Relaxed structures: Pmn21 Cu3PSe4(010) on Fm-3m CdF2(111)

1 cell of Cu3PSe4(010) on 4 of CdF2(111), with [001] along [1-21]; the film is strained by +3.6% and −0.4% in the plane and −1.0% along its normal. The learned potential PET-MAD placed the film on the substrate, for up to three pairs of terminations. DFT then relaxed up to 6 Å on each side of the interface, with the rest of the substrate held and the rest of the film rigid, and the same atoms of each slab alone.

The interface (24 Cd, 24 Cu, 48 F, 8 P and 32 Se atoms), relaxed in r2SCAN+rVV10:
136
Lattice="0 6.5872 0 -7.6063 0 0 0 0 57.6" pbc="T T F"
F -7.605 0.004 7.179
F -3.802 0.004 7.179
F -5.703 3.297 7.179
F -1.9 3.297 7.179
Cd -5.701 1.1 7.957
Cd -1.898 1.1 7.957
Cd -7.603 4.394 7.957
Cd -3.8 4.394 7.957
F -7.604 2.197 8.753
F -3.801 2.197 8.753
F -5.703 5.491 8.753
F -1.899 5.491 8.753
F -5.704 1.099 10.296
F -1.901 1.099 10.296
F -7.605 4.393 10.296
F -3.802 4.393 10.296
Cd -3.803 2.196 11.059
Cd 0.001 2.196 11.059
Cd -5.704 5.489 11.059
Cd -1.901 5.489 11.059
F -3.804 0 11.841
F 0 0 11.841
F -5.705 3.293 11.841
F -1.902 3.293 11.841
F -3.803 2.196 13.38
F 0 2.196 13.38
F -5.705 5.489 13.38
F -1.902 5.489 13.38
Cd -3.803 0 14.157
Cd 0 0 14.157
Cd -5.705 3.294 14.157
Cd -1.902 3.294 14.157
F -5.705 1.098 14.933
F -1.902 1.098 14.933
F -3.803 4.391 14.933
F 0 4.391 14.933
F -3.803 0 16.486
F 0 0 16.486
F -5.705 3.294 16.486
F -1.902 3.294 16.486
Cd -5.705 1.098 17.262
Cd -1.902 1.098 17.262
Cd -3.803 4.391 17.262
Cd 0 4.391 17.262
F -3.803 2.196 18.038
F 0 2.196 18.038
F -5.705 5.489 18.038
F -1.902 5.489 18.038
F -5.706 1.077 19.606
F -1.902 1.079 19.603
F -3.803 4.395 19.576
F -0.004 4.395 19.576
Cd -3.801 2.185 20.336
Cd -0.005 2.186 20.336
Cd -5.707 5.486 20.383
Cd -1.904 5.48 20.382
F -5.706 3.316 21.089
F -1.903 3.316 21.112
F -3.798 6.528 21.195
F -0.01 6.529 21.194
F -3.81 2.176 22.586
F -0.001 2.177 22.586
F -1.904 5.443 22.822
F -5.707 5.459 22.802
Cd -5.708 3.241 23.387
Cd -1.905 3.26 23.43
Cd -3.802 0.036 23.524
Cd -0.007 0.036 23.524
F -5.709 1.172 24.202
F -1.905 1.188 24.163
F -7.576 4.104 24.386
F -3.841 4.105 24.385
Se -3.811 6.46 26.354
Se -0.014 6.458 26.355
Cu -7.592 4.133 26.553
Cu -3.843 4.134 26.552
Se -1.914 2.958 27.182
P -1.913 0.655 27.304
Se -5.716 3.069 27.449
Cu -5.716 0.678 27.588
Cu -1.915 3.972 29.377
Se -1.915 6.414 29.412
P -5.717 3.958 29.561
Se -5.718 6.243 29.738
Cu -3.765 0.778 30.561
Cu -0.066 0.78 30.56
Se -7.585 3.171 30.626
Se -3.85 3.169 30.627
Se -3.765 6.446 32.791
Se -0.066 6.456 32.79
Cu -7.585 4.039 32.882
Cu -3.833 4.043 32.883
Se -1.914 2.966 33.816
P -1.917 0.659 33.87
Cu -5.72 0.664 34.005
Se -5.714 3.111 34.043
Cu -1.912 3.96 36.004
Se -1.907 6.404 35.966
P -5.714 3.951 36.139
Se -5.717 6.258 36.194
Cu -3.78 0.741 37.125
Cu -0.029 0.748 37.126
Se -7.563 3.152 37.218
Se -3.865 3.157 37.22
Se -3.765 6.446 39.366
Se -0.066 6.456 39.366
Cu -7.585 4.039 39.457
Cu -3.833 4.043 39.458
P -1.917 0.659 40.445
Se -1.914 2.966 40.391
Cu -5.72 0.664 40.58
Se -5.714 3.111 40.618
Se -1.907 6.404 42.541
Cu -1.912 3.96 42.58
P -5.714 3.951 42.714
Se -5.717 6.258 42.769
Cu -3.78 0.741 43.7
Cu -0.029 0.748 43.702
Se -7.563 3.152 43.794
Se -3.865 3.157 43.795
Se -3.765 6.446 45.941
Se -0.066 6.456 45.941
Cu -7.586 4.053 46.02
Cu -3.857 4.051 46.019
Se -1.918 2.946 46.883
P -1.917 0.649 46.968
Se -5.722 3.135 47.178
Cu -5.722 0.687 47.368
Se -1.915 6.354 49.033
Cu -1.903 3.816 49.116
P -5.712 3.95 49.303
Cu -3.832 1.041 49.505
Cu -0.004 1.051 49.51
Se -5.722 6.249 49.587
Se -7.535 3.195 50.39
Se -3.888 3.19 50.38

The strained slab of Pmn21 Cu3PSe4(010) alone (24 Cu, 8 P and 32 Se atoms), relaxed in r2SCAN+rVV10:
64
Lattice="0 6.5872 0 -7.6063 0 0 0 0 38.4" pbc="T T F"
Se -3.762 6.46 7.122
Se -0.077 6.459 7.126
Se -1.923 2.917 7.903
Cu -3.797 4.301 7.96
Cu -0.048 4.298 7.96
P -1.92 0.608 8.194
Cu -5.721 0.56 8.37
Se -5.724 3.036 8.442
Cu -1.923 3.965 10.102
Se -1.923 6.401 10.324
P -5.724 3.924 10.516
Se -5.726 6.229 10.603
Cu -3.787 0.755 11.468
Cu -0.06 0.758 11.467
Se -3.821 3.152 11.528
Se -0.023 3.154 11.527
Se -3.774 6.41 13.697
Se -0.075 6.42 13.696
Cu -7.594 4.003 13.787
Cu -3.842 4.007 13.789
Se -1.923 2.93 14.722
P -1.926 0.623 14.775
Cu -5.729 0.628 14.91
Se -5.723 3.075 14.949
Cu -1.921 3.924 16.91
Se -1.916 6.368 16.872
P -5.723 3.915 17.045
Se -5.726 6.222 17.099
Cu -3.789 0.705 18.031
Cu -0.038 0.712 18.032
Se -7.572 3.116 18.124
Se -3.874 3.121 18.126
Se -3.774 6.41 20.272
Se -0.075 6.42 20.271
Cu -7.594 4.003 20.363
Cu -3.842 4.007 20.364
Se -1.923 2.93 21.297
P -1.926 0.623 21.351
Cu -5.729 0.628 21.486
Se -5.723 3.075 21.524
Se -1.916 6.368 23.447
Cu -1.921 3.924 23.485
P -5.723 3.915 23.62
Se -5.726 6.222 23.674
Cu -3.789 0.705 24.606
Cu -0.038 0.712 24.607
Se -7.572 3.116 24.699
Se -3.874 3.121 24.701
Se -3.774 6.41 26.847
Se -0.075 6.42 26.846
Cu -7.595 4.017 26.925
Cu -3.866 4.015 26.925
Se -1.927 2.91 27.788
P -1.926 0.613 27.873
Se -5.731 3.099 28.083
Cu -5.731 0.651 28.273
Se -1.924 6.318 29.939
Cu -1.912 3.78 30.022
P -5.721 3.914 30.209
Cu -3.841 1.005 30.411
Cu -0.013 1.014 30.416
Se -5.731 6.213 30.493
Se -7.544 3.159 31.296
Se -3.897 3.154 31.285
